Relaxed structures from a DFT study of Mo at the coincidence interface of Ru(0001) with two sheets of graphene

They can include metastable forms and reference structures, such as a clean host or a free molecule. Learned potentials proposed many of the starting structures, and made any amorphous part.

A periodic cell (C64MoRu90), relaxed in r2SCAN+rVV10 with the first 45 atoms held:
155
Lattice="9.4387 2.3355 0 -6.7419 7.0064 0 -5.3935 1.557 21.6788" pbc="T T T"
C 0.652 2.34 15.32
C -6.762 7.011 15.32
C -4.403 7.597 15.32
C -5.752 7.985 15.275
C -1.706 1.754 15.358
C -3.054 2.145 15.386
C -0.696 2.728 15.373
C 3.01 2.925 15.358
C 1.661 3.314 15.373
C -3.391 3.509 15.397
C 5.372 3.507 15.397
C -4.739 3.899 15.386
C 4.023 3.898 15.386
C -5.076 5.262 15.358
C 3.686 5.261 15.397
C -6.424 5.65 15.373
C -4.065 6.236 15.373
C -8.11 7.398 15.373
C -3.393 8.57 15.373
C -1.033 4.089 15.487
C -2.381 4.481 15.474
C 1.326 4.673 15.488
C 2.339 5.649 15.474
C -2.72 5.847 15.488
C 2.005 7.013 15.487
C -2.046 8.182 15.487
C 0.319 8.764 15.488
C -1.033 9.153 15.474
C -0.021 5.062 15.56
C -0.358 6.428 15.624
C -1.71 6.819 15.56
C 0.657 7.403 15.56
Ru -3.054 1.765 18.671
Ru -7.096 4.091 18.667
Ru -4.411 4.089 18.671
Ru -1.71 4.089 18.667
Ru 1.001 4.087 18.668
Ru 3.694 4.088 18.671
Ru -8.449 6.44 18.668
Ru -5.756 6.429 18.675
Ru -3.065 6.421 18.668
Ru -0.358 6.428 18.653
Ru -7.097 8.766 18.675
Ru -4.402 8.759 18.675
Ru -1.707 8.768 18.667
Ru -0.358 0.202 1.168
Ru -1.708 2.538 1.17
Ru 0.99 2.537 1.171
Ru 3.69 2.538 1.166
Ru 6.383 2.537 1.163
Ru -3.055 4.871 1.167
Ru -0.359 4.873 1.171
Ru 2.339 4.873 1.167
Ru 5.035 4.872 1.158
Ru -4.402 7.208 1.167
Ru -1.706 7.211 1.165
Ru 0.991 7.208 1.165
Ru 3.688 7.207 1.168
Ru 0.99 0.976 3.297
Ru -3.057 3.319 3.294
Ru -0.358 3.315 3.31
Ru 2.343 3.321 3.291
Ru 5.039 3.317 3.299
Ru 7.734 3.312 3.29
Ru -4.401 5.649 3.297
Ru -1.71 5.65 3.291
Ru 0.996 5.651 3.292
Ru 3.688 5.652 3.3
Ru -3.056 7.99 3.297
Ru -0.359 7.986 3.298
Ru 2.342 7.987 3.299
Ru -1.717 2.532 5.436
Ru 1.001 2.534 5.432
Ru 3.689 2.543 5.435
Ru 6.387 2.538 5.434
Ru -3.049 4.867 5.434
Ru -0.356 4.883 5.433
Ru 2.335 4.867 5.435
Ru 5.037 4.872 5.432
Ru -7.103 7.215 5.429
Ru -4.402 7.205 5.431
Ru -1.711 7.207 5.43
Ru 0.995 7.207 5.43
Ru 3.69 7.205 5.437
Ru -5.751 7.968 7.547
Ru -1.705 0.964 7.571
Ru -3.059 3.324 7.568
Mo -0.362 3.313 7.588
Ru 2.35 3.318 7.571
Ru 5.039 3.303 7.569
Ru -4.396 5.648 7.566
Ru -1.719 5.659 7.58
Ru 1.005 5.654 7.578
Ru 3.674 5.652 7.568
Ru -3.054 7.996 7.562
Ru -0.358 7.982 7.576
Ru 2.345 7.989 7.562
Ru 0.985 2.523 9.612
Ru 2.331 4.847 9.63
Ru -3.062 4.878 9.628
Ru -0.364 4.882 9.608
Ru 5.031 4.867 9.582
Ru -7.083 7.188 9.608
Ru -4.382 7.225 9.614
Ru -1.697 7.213 9.589
Ru 0.991 7.201 9.587
Ru -0.345 9.539 9.625
Ru -1.736 2.533 9.662
Ru 3.71 2.535 9.657
Ru -5.758 4.854 9.656
C -4.387 2.549 11.813
C -5.4 6.637 11.84
C -1.693 1.777 11.9
C 0.674 2.383 11.884
C 3.034 2.937 11.898
C -3.362 3.535 11.905
C 5.391 3.506 11.931
C -5.064 5.271 11.859
C 3.687 5.281 11.893
C -6.775 7.018 11.864
C -4.366 7.594 11.888
C -7.086 8.395 11.856
C -4.721 8.972 11.879
C -2.006 3.149 11.984
C -6.098 4.316 11.951
C 2.669 4.322 11.958
C -3.683 4.896 11.954
C -9.451 7.779 11.99
C -2.364 9.531 12.002
C 0.338 3.738 12.197
C -7.776 6.052 12.204
C -3.028 7.208 12.223
C -1.002 4.122 12.26
C 1.34 4.708 12.274
C -2.69 5.856 12.289
C 2 7.035 12.255
C -2.027 8.178 12.291
C 0.322 8.771 12.295
C -1.351 5.468 12.476
C 1.008 6.06 12.469
C -0.684 7.806 12.487
C -0.342 6.444 12.591
Ru -4.403 2.536 20.717
Ru -1.707 2.539 20.713
Ru -5.754 4.869 20.717
Ru -3.055 4.87 20.711
Ru -0.358 4.873 20.706
Ru 2.34 4.872 20.711
Ru -9.798 7.207 20.711
Ru -7.103 7.207 20.713
Ru -4.402 7.204 20.713
Ru -1.705 7.205 20.707
Ru 0.989 7.206 20.707
Ru -5.75 9.545 20.713
Ru -3.051 9.541 20.713

A periodic cell (C64MoRu90), relaxed in r2SCAN+rVV10 with the first 45 atoms held:
155
Lattice="9.4387 2.3355 0 -6.7419 7.0064 0 -5.3935 1.557 21.6788" pbc="T T T"
C 0.652 2.34 15.32
C -6.762 7.011 15.32
C -4.403 7.597 15.32
C -5.752 7.985 15.275
C -1.706 1.754 15.358
C -3.054 2.145 15.386
C -0.696 2.728 15.373
C 3.01 2.925 15.358
C 1.661 3.314 15.373
C -3.391 3.509 15.397
C 5.372 3.507 15.397
C -4.739 3.899 15.386
C 4.023 3.898 15.386
C -5.076 5.262 15.358
C 3.686 5.261 15.397
C -6.424 5.65 15.373
C -4.065 6.236 15.373
C -8.11 7.398 15.373
C -3.393 8.57 15.373
C -1.033 4.089 15.487
C -2.381 4.481 15.474
C 1.326 4.673 15.488
C 2.339 5.649 15.474
C -2.72 5.847 15.488
C 2.005 7.013 15.487
C -2.046 8.182 15.487
C 0.319 8.764 15.488
C -1.033 9.153 15.474
C -0.021 5.062 15.56
C -0.358 6.428 15.624
C -1.71 6.819 15.56
C 0.657 7.403 15.56
Ru -3.054 1.765 18.671
Ru -7.096 4.091 18.667
Ru -4.411 4.089 18.671
Ru -1.71 4.089 18.667
Ru 1.001 4.087 18.668
Ru 3.694 4.088 18.671
Ru -8.449 6.44 18.668
Ru -5.756 6.429 18.675
Ru -3.065 6.421 18.668
Ru -0.358 6.428 18.653
Ru -7.097 8.766 18.675
Ru -4.402 8.759 18.675
Ru -1.707 8.768 18.667
Ru -0.358 0.199 1.167
Ru -1.708 2.534 1.17
Ru 0.989 2.534 1.167
Ru 3.687 2.536 1.17
Ru 6.383 2.536 1.167
Ru -3.057 4.87 1.167
Ru -0.361 4.871 1.168
Ru 2.339 4.87 1.167
Ru 5.035 4.87 1.16
Ru -4.404 7.206 1.167
Ru -1.706 7.207 1.168
Ru 0.99 7.204 1.167
Ru 3.687 7.205 1.17
Ru 0.989 0.977 3.307
Ru -3.057 3.311 3.303
Ru -0.359 3.311 3.299
Ru 2.339 3.314 3.294
Ru 5.035 3.314 3.303
Ru 7.729 3.312 3.295
Ru -4.403 5.646 3.295
Ru -1.707 5.648 3.298
Ru 0.989 5.647 3.297
Ru 3.688 5.646 3.303
Ru -3.056 7.984 3.299
Ru -0.359 7.983 3.298
Ru 2.339 7.983 3.299
Ru -1.709 2.525 5.437
Ru 0.993 2.535 5.431
Ru 3.679 2.537 5.437
Ru 6.389 2.536 5.434
Ru -3.063 4.871 5.434
Ru -0.362 4.865 5.428
Ru 2.338 4.86 5.434
Ru 5.034 4.868 5.44
Ru -7.106 7.205 5.431
Ru -4.404 7.198 5.432
Ru -1.708 7.207 5.428
Ru 0.993 7.202 5.428
Ru 3.693 7.206 5.437
Ru -5.753 7.98 7.547
Ru -1.71 0.971 7.568
Ru -3.049 3.314 7.574
Ru -0.365 3.306 7.557
Ru 2.335 3.312 7.567
Ru 5.034 3.301 7.574
Ru -4.402 5.644 7.568
Ru -1.71 5.649 7.573
Ru 0.986 5.641 7.573
Ru 3.678 5.648 7.574
Ru -3.056 7.986 7.557
Ru -0.355 7.979 7.572
Ru 2.343 7.977 7.557
Ru 0.968 2.534 9.607
Ru 2.32 4.84 9.636
Ru -3.069 4.892 9.635
Ru -0.377 4.87 9.583
Mo 5.034 4.865 9.588
Ru -7.096 7.181 9.608
Ru -4.391 7.216 9.605
Ru -1.694 7.214 9.584
Ru 0.994 7.183 9.584
Ru -0.331 9.535 9.636
Ru -1.71 2.537 9.675
Ru 3.691 2.527 9.675
Ru -5.757 4.861 9.675
C -5.421 6.606 11.84
C -7.102 8.362 11.839
C -4.741 8.941 11.838
C -1.71 1.746 11.865
C 0.656 2.355 11.864
C -4.406 2.521 11.873
C 3.014 2.909 11.865
C -3.382 3.503 11.893
C 5.372 3.478 11.888
C 2.647 4.294 11.943
C -3.701 4.868 11.94
C -5.083 5.242 11.869
C 3.67 5.252 11.897
C -6.793 6.987 11.866
C -4.384 7.562 11.861
C -9.467 7.742 11.936
C -2.019 3.118 11.955
C -6.116 4.288 11.962
C -2.385 9.497 11.952
C 0.321 3.705 12.205
C -7.795 6.021 12.205
C -3.046 7.176 12.198
C -1.019 4.088 12.259
C 1.322 4.675 12.281
C -2.707 5.824 12.274
C 1.981 7.005 12.263
C -2.044 8.144 12.252
C 0.303 8.739 12.276
C -1.369 5.436 12.473
C 0.989 6.028 12.478
C -0.703 7.774 12.471
C -0.361 6.412 12.592
Ru -4.404 2.535 20.718
Ru -1.707 2.538 20.714
Ru -5.755 4.868 20.714
Ru -3.055 4.869 20.71
Ru -0.359 4.872 20.709
Ru 2.339 4.871 20.71
Ru -9.798 7.206 20.71
Ru -7.103 7.205 20.714
Ru -4.402 7.203 20.714
Ru -1.705 7.205 20.709
Ru 0.988 7.205 20.709
Ru -5.751 9.544 20.713
Ru -3.052 9.539 20.714

A periodic cell (C64MoRu90), relaxed in r2SCAN+rVV10 with the first 45 atoms held:
155
Lattice="9.4387 2.3355 0 -6.7419 7.0064 0 -5.3935 1.557 21.6788" pbc="T T T"
C 0.652 2.34 15.32
C -6.762 7.011 15.32
C -4.403 7.597 15.32
C -5.752 7.985 15.275
C -1.706 1.754 15.358
C -3.054 2.145 15.386
C -0.696 2.728 15.373
C 3.01 2.925 15.358
C 1.661 3.314 15.373
C -3.391 3.509 15.397
C 5.372 3.507 15.397
C -4.739 3.899 15.386
C 4.023 3.898 15.386
C -5.076 5.262 15.358
C 3.686 5.261 15.397
C -6.424 5.65 15.373
C -4.065 6.236 15.373
C -8.11 7.398 15.373
C -3.393 8.57 15.373
C -1.033 4.089 15.487
C -2.381 4.481 15.474
C 1.326 4.673 15.488
C 2.339 5.649 15.474
C -2.72 5.847 15.488
C 2.005 7.013 15.487
C -2.046 8.182 15.487
C 0.319 8.764 15.488
C -1.033 9.153 15.474
C -0.021 5.062 15.56
C -0.358 6.428 15.624
C -1.71 6.819 15.56
C 0.657 7.403 15.56
Ru -3.054 1.765 18.671
Ru -7.096 4.091 18.667
Ru -4.411 4.089 18.671
Ru -1.71 4.089 18.667
Ru 1.001 4.087 18.668
Ru 3.694 4.088 18.671
Ru -8.449 6.44 18.668
Ru -5.756 6.429 18.675
Ru -3.065 6.421 18.668
Ru -0.358 6.428 18.653
Ru -7.097 8.766 18.675
Ru -4.402 8.759 18.675
Ru -1.707 8.768 18.667
Ru -0.358 0.201 1.168
Ru -1.709 2.537 1.17
Ru 0.99 2.537 1.17
Ru 3.688 2.538 1.168
Ru 6.383 2.538 1.165
Ru -3.056 4.87 1.167
Ru -0.36 4.872 1.172
Ru 2.339 4.873 1.168
Ru 5.034 4.872 1.16
Ru -4.404 7.208 1.168
Ru -1.706 7.21 1.169
Ru 0.99 7.207 1.169
Ru 3.687 7.207 1.168
Ru 0.991 0.979 3.303
Ru -3.056 3.316 3.3
Ru -0.36 3.316 3.302
Ru 2.338 3.318 3.295
Ru 5.035 3.317 3.302
Ru 7.73 3.315 3.297
Ru -4.404 5.649 3.296
Ru 0.99 5.649 3.299
Ru 3.688 5.649 3.3
Ru -1.706 5.65 3.3
Ru -3.056 7.988 3.298
Ru -0.36 7.986 3.299
Ru 2.34 7.987 3.299
Ru -1.715 2.538 5.437
Ru 0.995 2.54 5.429
Ru 3.684 2.542 5.437
Ru 6.381 2.537 5.435
Ru -3.059 4.864 5.434
Ru -0.359 4.871 5.439
Ru 2.34 4.864 5.436
Ru 5.037 4.871 5.434
Ru -7.104 7.211 5.425
Ru -4.402 7.202 5.427
Ru -1.704 7.21 5.43
Ru 0.986 7.211 5.429
Ru 3.686 7.204 5.432
Ru -5.751 7.979 7.539
Ru -1.708 0.973 7.563
Ru -3.047 3.317 7.571
Ru -0.368 3.322 7.58
Ru 2.334 3.312 7.572
Ru 5.032 3.304 7.572
Ru -1.706 5.649 7.587
Ru 0.986 5.643 7.584
Ru -4.411 5.652 7.562
Ru 3.681 5.656 7.564
Ru -3.055 7.992 7.552
Ru -0.359 7.983 7.583
Ru 2.343 7.984 7.555
Ru 0.973 2.52 9.606
Ru 2.351 4.844 9.628
Ru -3.094 4.881 9.626
Mo -0.37 4.867 9.628
Ru 5.038 4.874 9.584
Ru -7.091 7.188 9.605
Ru -4.38 7.226 9.605
Ru -1.701 7.227 9.592
Ru 0.989 7.212 9.59
Ru -0.342 9.534 9.63
Ru -1.732 2.535 9.663
Ru 3.691 2.539 9.658
Ru -5.772 4.848 9.654
C 0.676 2.374 11.843
C -4.387 2.54 11.806
C -5.401 6.628 11.84
C -7.084 8.382 11.83
C -4.718 8.963 11.838
C -1.694 1.766 11.863
C 3.038 2.929 11.877
C -2.004 3.141 11.931
C -3.363 3.527 11.874
C 5.392 3.497 11.925
C 2.673 4.314 11.949
C -3.684 4.889 11.936
C -5.065 5.263 11.865
C 3.688 5.274 11.897
C -6.773 7.008 11.868
C -4.364 7.584 11.867
C -6.097 4.308 11.965
C -9.451 7.767 11.979
C -2.362 9.522 12.001
C 0.339 3.73 12.162
C -0.999 4.115 12.219
C -7.774 6.045 12.218
C -3.028 7.2 12.212
C 1.342 4.7 12.251
C -2.689 5.848 12.27
C 2.003 7.028 12.271
C -2.025 8.17 12.288
C 0.324 8.764 12.305
C -1.348 5.461 12.448
C 1.01 6.052 12.468
C -0.682 7.799 12.495
C -0.34 6.436 12.587
Ru -4.404 2.536 20.717
Ru -1.708 2.539 20.714
Ru -5.755 4.87 20.716
Ru -3.055 4.87 20.711
Ru -0.358 4.873 20.707
Ru 2.34 4.872 20.711
Ru -9.798 7.207 20.712
Ru -7.102 7.206 20.715
Ru -4.403 7.204 20.715
Ru -1.706 7.206 20.708
Ru 0.988 7.206 20.706
Ru -5.751 9.544 20.713
Ru -3.052 9.541 20.714

A slab (C64MoRu90), relaxed in r2SCAN+rVV10 with the first 45 atoms held:
155
Lattice="9.4387 2.3355 0 -6.7419 7.0064 0 0 0 32.23" pbc="T T F"
C 0.99 0.979 9.718
C 2.339 0.591 9.763
C 3.349 1.564 9.815
C 0.652 2.34 9.763
C 9.419 2.34 9.763
C -0.696 2.728 9.815
C 8.071 2.727 9.815
C 3.01 2.925 9.8
C 1.661 3.314 9.815
C 5.372 3.507 9.839
C 4.023 3.898 9.829
C 7.733 4.089 9.8
C 6.385 4.48 9.829
C 3.686 5.261 9.839
C 6.048 5.844 9.839
C -4.065 6.236 9.815
C 4.7 6.234 9.829
C 4.363 7.597 9.8
C 3.015 7.985 9.815
C 4.696 1.176 9.93
C 7.061 1.758 9.931
C 5.709 2.147 9.916
C -1.033 4.089 9.93
C -2.381 4.481 9.916
C 1.326 4.673 9.931
C 2.339 5.649 9.916
C -2.72 5.847 9.931
C 2.005 7.013 9.93
C -0.021 5.062 10.002
C -1.71 6.819 10.002
C 0.657 7.403 10.002
C -0.358 6.428 10.066
Ru -0.355 1.76 13.117
Ru 2.34 1.753 13.117
Ru 5.035 1.762 13.11
Ru -1.71 4.089 13.11
Ru 1.001 4.087 13.111
Ru 3.694 4.088 13.114
Ru 6.385 4.1 13.114
Ru -5.756 6.429 13.117
Ru -3.065 6.421 13.111
Ru -0.358 6.428 13.096
Ru 2.343 6.426 13.11
Ru 5.028 6.424 13.114
Ru 0.99 8.775 13.111
C -0.355 1.279 6.478
C 2.004 1.863 6.478
C 0.656 2.252 6.478
C 4.364 2.447 6.5
C 3.015 2.836 6.49
C -2.041 3.031 6.497
C 6.724 3.031 6.5
C 5.375 3.42 6.501
C 0.319 3.615 6.498
C -1.03 4.004 6.507
C 7.735 4.004 6.49
C 2.678 4.199 6.498
C 1.33 4.588 6.508
C -3.727 4.782 6.498
C 5.038 4.782 6.497
C 3.69 5.172 6.499
C -1.367 5.366 6.521
C -2.715 5.755 6.509
C 6.049 5.755 6.499
C 0.993 5.95 6.522
C -0.355 6.339 6.53
C -5.412 6.534 6.479
C 3.353 6.534 6.499
C 2.004 6.923 6.51
C -3.052 7.118 6.501
C -4.401 7.507 6.48
C 4.364 7.507 6.49
C -0.693 7.702 6.524
C -2.041 8.091 6.511
C 1.667 8.286 6.502
C 0.319 8.675 6.512
C 2.678 9.259 6.481
Ru -1.707 2.538 15.158
Ru 0.992 2.536 15.156
Ru 3.691 2.534 15.158
Ru 6.384 2.536 15.156
Ru 9.079 2.535 15.156
Ru -3.055 4.869 15.156
Ru -0.358 4.872 15.152
Ru 2.341 4.87 15.156
Ru 5.036 4.87 15.167
Ru -4.402 7.204 15.156
Ru -1.704 7.205 15.152
Ru 0.99 7.205 15.152
Ru 3.686 7.203 15.158
Ru -0.357 1.757 17.287
Ru 2.339 1.754 17.287
Ru 5.036 1.755 17.291
Ru -1.706 4.093 17.291
Ru 0.988 4.092 17.286
Ru 3.687 4.091 17.293
Ru 6.384 4.091 17.293
Ru -5.753 6.428 17.287
Ru -3.053 6.428 17.286
Ru -0.358 6.427 17.285
Ru 2.337 6.427 17.291
Ru 5.035 6.427 17.294
Ru 0.99 8.76 17.286
Ru -1.704 2.537 19.417
Ru 0.992 2.533 19.421
Ru 3.688 2.529 19.417
Ru 6.383 2.529 19.417
Ru 9.08 2.535 19.421
Ru -3.051 4.871 19.417
Ru -0.359 4.87 19.424
Ru 2.335 4.872 19.417
Ru 5.035 4.869 19.439
Ru -4.405 7.203 19.421
Ru -1.705 7.205 19.424
Ru 0.99 7.203 19.424
Ru 3.682 7.206 19.417
Ru -0.357 1.761 21.561
Ru 2.341 1.753 21.561
Ru 5.035 1.765 21.561
Ru -1.714 4.088 21.56
Ru 0.992 4.092 21.561
Ru 3.677 4.087 21.553
Ru 6.393 4.086 21.554
Ru -5.756 6.426 21.561
Ru -3.055 6.425 21.561
Ru -0.358 6.427 21.564
Ru 2.346 6.423 21.561
Ru 5.036 6.438 21.553
Ru 0.989 8.764 21.561
Ru -1.695 2.54 23.697
Ru 1 2.536 23.695
Ru 3.687 2.524 23.697
Ru 6.381 2.522 23.697
Ru 9.077 2.541 23.695
Ru -3.041 4.874 23.697
Ru -0.366 4.866 23.691
Ru 2.33 4.88 23.697
Mo 5.036 4.87 23.73
Ru -4.406 7.198 23.695
Ru -1.705 7.215 23.691
Ru 1 7.201 23.691
Ru 3.679 7.212 23.698
Ru 2.344 1.739 25.738
Ru -0.345 1.771 25.739
Ru 5.032 1.763 25.744
Ru -1.709 4.087 25.744
Ru 0.976 4.099 25.737
Ru -5.768 6.432 25.739
Ru -3.042 6.438 25.737
Ru -0.357 6.428 25.731
Ru 2.346 6.428 25.744
Ru 0.992 8.748 25.737
Ru 3.679 4.09 25.754
Ru 6.392 4.086 25.754
Ru 5.037 6.437 25.754

A slab (C64MoRu90), relaxed in r2SCAN+rVV10 with the first 45 atoms held:
155
Lattice="9.4387 2.3355 0 -6.7419 7.0064 0 0 0 32.23" pbc="T T F"
C 0.99 0.979 9.718
C 2.339 0.591 9.763
C 3.349 1.564 9.815
C 0.652 2.34 9.763
C 9.419 2.34 9.763
C -0.696 2.728 9.815
C 8.071 2.727 9.815
C 3.01 2.925 9.8
C 1.661 3.314 9.815
C 5.372 3.507 9.839
C 4.023 3.898 9.829
C 7.733 4.089 9.8
C 6.385 4.48 9.829
C 3.686 5.261 9.839
C 6.048 5.844 9.839
C -4.065 6.236 9.815
C 4.7 6.234 9.829
C 4.363 7.597 9.8
C 3.015 7.985 9.815
C 4.696 1.176 9.93
C 7.061 1.758 9.931
C 5.709 2.147 9.916
C -1.033 4.089 9.93
C -2.381 4.481 9.916
C 1.326 4.673 9.931
C 2.339 5.649 9.916
C -2.72 5.847 9.931
C 2.005 7.013 9.93
C -0.021 5.062 10.002
C -1.71 6.819 10.002
C 0.657 7.403 10.002
C -0.358 6.428 10.066
Ru -0.355 1.76 13.117
Ru 2.34 1.753 13.117
Ru 5.035 1.762 13.11
Ru -1.71 4.089 13.11
Ru 1.001 4.087 13.111
Ru 3.694 4.088 13.114
Ru 6.385 4.1 13.114
Ru -5.756 6.429 13.117
Ru -3.065 6.421 13.111
Ru -0.358 6.428 13.096
Ru 2.343 6.426 13.11
Ru 5.028 6.424 13.114
Ru 0.99 8.775 13.111
C -0.363 1.315 6.462
C 1.997 1.899 6.462
C 0.649 2.288 6.463
C 4.357 2.483 6.483
C 3.008 2.872 6.473
C -2.048 3.067 6.481
C 6.716 3.067 6.483
C 5.368 3.456 6.484
C 0.311 3.651 6.482
C -1.037 4.04 6.491
C 7.728 4.04 6.474
C 2.671 4.234 6.482
C 1.323 4.623 6.492
C -3.734 4.818 6.482
C 5.031 4.818 6.481
C 3.682 5.207 6.483
C -1.374 5.402 6.504
C -2.723 5.791 6.492
C 6.042 5.791 6.482
C 0.986 5.986 6.505
C -0.363 6.375 6.512
C -5.419 6.57 6.463
C 3.345 6.57 6.482
C 1.997 6.959 6.493
C -3.06 7.154 6.484
C -4.408 7.543 6.464
C 4.357 7.543 6.473
C -0.7 7.738 6.506
C -2.048 8.127 6.493
C 1.66 8.322 6.485
C 0.312 8.711 6.494
C 2.671 9.295 6.464
Ru -1.707 2.537 15.158
Ru 0.992 2.536 15.155
Ru 3.69 2.535 15.159
Ru 6.384 2.536 15.156
Ru 9.079 2.535 15.155
Ru -3.055 4.869 15.157
Ru -0.357 4.872 15.151
Ru 2.342 4.869 15.158
Ru 5.035 4.87 15.164
Ru -4.402 7.204 15.156
Ru -1.705 7.205 15.151
Ru 0.989 7.205 15.151
Ru 3.686 7.204 15.158
Ru -0.359 1.757 17.288
Ru 2.338 1.756 17.29
Ru 5.037 1.755 17.289
Ru -1.706 4.093 17.287
Ru 0.989 4.092 17.289
Ru 3.686 4.092 17.297
Ru 6.384 4.091 17.291
Ru -5.753 6.428 17.288
Ru -3.054 6.427 17.287
Ru -0.359 6.428 17.284
Ru 2.336 6.428 17.289
Ru 5.034 6.429 17.292
Ru 0.989 8.762 17.287
Ru -1.707 2.534 19.422
Ru 0.99 2.534 19.422
Ru 3.686 2.533 19.422
Ru 6.383 2.534 19.422
Ru 9.079 2.534 19.424
Ru -3.055 4.871 19.422
Ru -0.36 4.869 19.422
Ru 2.337 4.87 19.422
Ru 5.035 4.869 19.423
Ru -4.405 7.205 19.422
Ru -1.706 7.204 19.422
Ru 0.989 7.206 19.422
Ru 3.685 7.205 19.422
Ru -0.355 1.757 21.562
Ru 2.333 1.76 21.556
Ru 5.039 1.76 21.555
Ru -1.71 4.091 21.557
Ru 0.989 4.087 21.555
Ru 3.686 4.092 21.565
Ru 6.383 4.087 21.556
Ru -5.755 6.425 21.563
Ru -3.055 6.431 21.557
Ru -0.356 6.426 21.557
Ru 2.342 6.431 21.556
Ru 5.03 6.431 21.555
Ru 0.988 8.767 21.562
Ru -1.703 2.534 23.688
Ru 0.995 2.54 23.7
Ru 3.686 2.537 23.702
Ru 6.377 2.537 23.7
Ru 9.081 2.536 23.698
Ru -3.056 4.876 23.683
Ru -0.361 4.868 23.683
Ru 2.34 4.872 23.701
Ru 5.035 4.87 23.701
Ru -4.406 7.205 23.688
Ru -1.702 7.205 23.683
Ru 0.99 7.21 23.688
Ru 3.689 7.2 23.7
Ru 2.317 1.741 25.743
Ru 5.051 1.734 25.744
Ru -0.352 1.775 25.746
Ru -1.715 4.076 25.731
Ru 0.959 4.092 25.744
Mo 3.686 4.094 25.75
Ru 6.408 4.084 25.743
Ru -5.741 6.414 25.745
Ru -3.067 6.445 25.73
Ru -0.34 6.431 25.731
Ru 2.334 6.455 25.743
Ru 5.048 6.455 25.743
Ru 0.972 8.762 25.746

A slab (C64MoRu91), relaxed in r2SCAN+rVV10 with the first 45 atoms held:
156
Lattice="9.4387 2.3355 0 -6.7419 7.0064 0 0 0 32.23" pbc="T T F"
C 0.99 0.979 9.718
C 2.339 0.591 9.763
C 3.349 1.564 9.815
C 0.652 2.34 9.763
C 9.419 2.34 9.763
C -0.696 2.728 9.815
C 8.071 2.727 9.815
C 3.01 2.925 9.8
C 1.661 3.314 9.815
C 5.372 3.507 9.839
C 4.023 3.898 9.829
C 7.733 4.089 9.8
C 6.385 4.48 9.829
C 3.686 5.261 9.839
C 6.048 5.844 9.839
C -4.065 6.236 9.815
C 4.7 6.234 9.829
C 4.363 7.597 9.8
C 3.015 7.985 9.815
C 4.696 1.176 9.93
C 7.061 1.758 9.931
C 5.709 2.147 9.916
C -1.033 4.089 9.93
C -2.381 4.481 9.916
C 1.326 4.673 9.931
C 2.339 5.649 9.916
C -2.72 5.847 9.931
C 2.005 7.013 9.93
C -0.021 5.062 10.002
C -1.71 6.819 10.002
C 0.657 7.403 10.002
C -0.358 6.428 10.066
Ru -0.355 1.76 13.117
Ru 2.34 1.753 13.117
Ru 5.035 1.762 13.11
Ru -1.71 4.089 13.11
Ru 1.001 4.087 13.111
Ru 3.694 4.088 13.114
Ru 6.385 4.1 13.114
Ru -5.756 6.429 13.117
Ru -3.065 6.421 13.111
Ru -0.358 6.428 13.096
Ru 2.343 6.426 13.11
Ru 5.028 6.424 13.114
Ru 0.99 8.775 13.111
Mo -4.015 6.216 4.871
C 2.361 0.595 6.534
C 4.739 1.183 6.524
C -0.339 1.361 6.475
C -1.683 1.75 6.485
C 7.082 1.754 6.507
C 2.021 1.968 6.482
C 0.68 2.341 6.475
C 9.421 2.342 6.484
C 4.391 2.532 6.5
C 3.034 2.924 6.487
C -2.02 3.109 6.504
C 6.746 3.114 6.494
C 5.399 3.503 6.495
C 0.342 3.699 6.492
C -1.002 4.088 6.514
C 2.699 4.282 6.489
C 1.352 4.671 6.499
C 5.064 4.862 6.499
C 3.706 5.253 6.498
C -1.323 5.443 6.54
C 6.077 5.817 6.515
C 1.016 6.032 6.516
C -0.329 6.418 6.536
C -5.4 6.62 6.533
C 3.358 6.602 6.504
C 2.025 7.001 6.508
C 4.378 7.583 6.546
C -0.669 7.791 6.53
C 1.685 8.373 6.5
C -3.702 4.855 6.567
C -2.683 5.836 6.579
C -3.022 7.209 6.567
Ru -1.706 2.537 15.158
Ru 0.993 2.536 15.156
Ru 3.69 2.534 15.158
Ru 6.384 2.536 15.156
Ru 9.079 2.535 15.156
Ru -3.055 4.869 15.156
Ru -0.357 4.872 15.151
Ru 2.341 4.87 15.157
Ru 5.036 4.87 15.162
Ru -4.402 7.204 15.156
Ru -1.704 7.204 15.15
Ru 0.989 7.205 15.151
Ru 3.686 7.204 15.158
Ru -0.358 1.757 17.288
Ru 2.339 1.756 17.288
Ru 5.036 1.754 17.287
Ru -1.706 4.093 17.287
Ru 0.989 4.093 17.287
Ru 3.686 4.091 17.29
Ru 6.384 4.091 17.29
Ru -5.752 6.427 17.288
Ru -3.054 6.427 17.287
Ru -0.358 6.427 17.284
Ru 2.337 6.427 17.287
Ru 5.035 6.428 17.29
Ru 0.989 8.761 17.287
Ru -1.707 2.534 19.422
Ru 0.99 2.534 19.421
Ru 3.687 2.533 19.422
Ru 6.384 2.533 19.422
Ru 9.08 2.533 19.421
Ru -3.055 4.869 19.422
Ru -0.358 4.869 19.422
Ru 2.338 4.869 19.422
Ru 5.035 4.869 19.423
Ru -4.403 7.204 19.421
Ru -1.706 7.204 19.422
Ru 0.99 7.204 19.422
Ru 3.686 7.204 19.422
Ru -0.358 1.756 21.558
Ru 2.338 1.756 21.558
Ru 5.035 1.756 21.559
Ru -1.706 4.092 21.559
Ru 0.99 4.091 21.559
Ru 3.687 4.091 21.559
Ru 6.384 4.092 21.559
Ru -5.752 6.427 21.558
Ru -3.055 6.427 21.559
Ru -0.358 6.427 21.558
Ru 2.338 6.427 21.559
Ru 5.035 6.427 21.559
Ru 0.99 8.763 21.559
Ru -1.705 2.535 23.689
Ru 0.991 2.535 23.689
Ru 3.688 2.535 23.689
Ru 6.385 2.534 23.689
Ru 9.082 2.535 23.689
Ru -3.054 4.87 23.689
Ru -0.357 4.87 23.689
Ru 2.34 4.87 23.689
Ru 5.036 4.87 23.689
Ru -4.402 7.205 23.689
Ru -1.705 7.205 23.689
Ru 0.991 7.206 23.689
Ru 3.688 7.206 23.689
Ru -0.358 1.757 25.733
Ru 2.339 1.757 25.733
Ru 5.036 1.757 25.733
Ru -1.706 4.093 25.733
Ru 0.991 4.093 25.733
Ru 3.688 4.093 25.733
Ru 6.384 4.093 25.733
Ru -5.751 6.428 25.733
Ru -3.054 6.428 25.733
Ru -0.358 6.428 25.733
Ru 2.339 6.428 25.733
Ru 5.036 6.428 25.733
Ru 0.991 8.764 25.733
